Relaxed structures: PtTeSe on Mo0.25W0.75Te2

In the stack, the two sheets are strained by up to about 3% to share a cell.

The stack (Mo4Pt13Se13Te45W12), relaxed in r2SCAN+rVV10:
87
Lattice="13.9961 0 0 -6.9981 12.121 0 0 0 23.9071" pbc="T T F"
Te 0.002 2.015 6.983
Te 3.502 2.02 6.99
Te 6.998 2.019 6.986
Te 10.496 2.018 6.99
Te -1.753 5.047 6.978
Te 8.748 5.049 6.985
Te 1.756 5.05 6.978
Te 5.25 5.052 6.984
Te -3.503 8.077 6.981
Te -0.002 8.082 6.981
Te 3.501 8.081 6.981
Te 6.998 8.081 6.991
Te -5.251 11.112 6.987
Te -1.75 11.115 6.983
Te 1.746 11.116 6.982
Te 5.25 11.113 6.986
Mo 0.001 -0.001 8.803
Mo 6.993 0.001 8.8
W -1.742 3.028 8.798
W 1.748 3.034 8.799
W 5.255 3.036 8.804
W 8.743 3.03 8.805
W 0.002 6.052 8.786
Mo 3.503 6.065 8.793
W 7.001 6.056 8.804
Mo 10.498 6.056 8.795
W -5.244 9.092 8.804
W -1.761 9.094 8.792
W 1.752 9.098 8.792
W 5.245 9.096 8.803
W -3.501 12.117 8.804
W 3.497 12.115 8.804
Te 0.007 2.02 10.617
Te 3.502 2.025 10.617
Te 6.997 2.017 10.626
Te 10.499 2.018 10.618
Te -1.744 5.047 10.605
Te 8.754 5.047 10.622
Te 1.757 5.06 10.603
Te 5.247 5.058 10.62
Te -3.498 8.068 10.613
Te -0.005 8.077 10.593
Te 3.492 8.084 10.609
Te 6.997 8.08 10.619
Te -5.25 11.111 10.624
Te -1.752 11.108 10.617
Te 1.737 11.112 10.616
Te 5.248 11.114 10.623
Se 2.462 0.792 14.197
Se 12.682 1.723 14.2
Se 8.919 2.659 14.197
Se 5.156 3.582 14.198
Se 1.382 4.514 14.211
Se -2.391 5.458 14.21
Se 7.846 6.385 14.199
Se 4.084 7.308 14.205
Se 0.316 8.254 14.215
Se -3.456 9.194 14.202
Se 6.772 10.115 14.196
Se 3.007 11.047 14.201
Se -0.76 11.987 14.201
Pt 0.311 0.17 15.484
Pt 10.537 1.104 15.488
Pt 6.771 2.035 15.489
Pt 3.003 2.964 15.489
Pt -0.769 3.898 15.491
Pt 9.458 4.833 15.492
Pt 5.694 5.762 15.488
Pt 1.926 6.695 15.494
Pt -1.846 7.631 15.492
Pt 8.383 8.562 15.485
Pt 4.618 9.493 15.486
Pt 0.851 10.43 15.492
Pt -2.92 11.36 15.488
Te 8.384 0.484 16.884
Te 4.619 1.415 16.882
Te 0.848 2.345 16.878
Te 11.072 3.278 16.882
Te 7.307 4.208 16.886
Te 3.543 5.139 16.881
Te -0.231 6.075 16.88
Te -3.998 7.008 16.88
Te 6.233 7.937 16.878
Te 2.465 8.873 16.879
Te -1.304 9.808 16.88
Te -5.072 10.738 16.876
Te 5.154 11.669 16.877
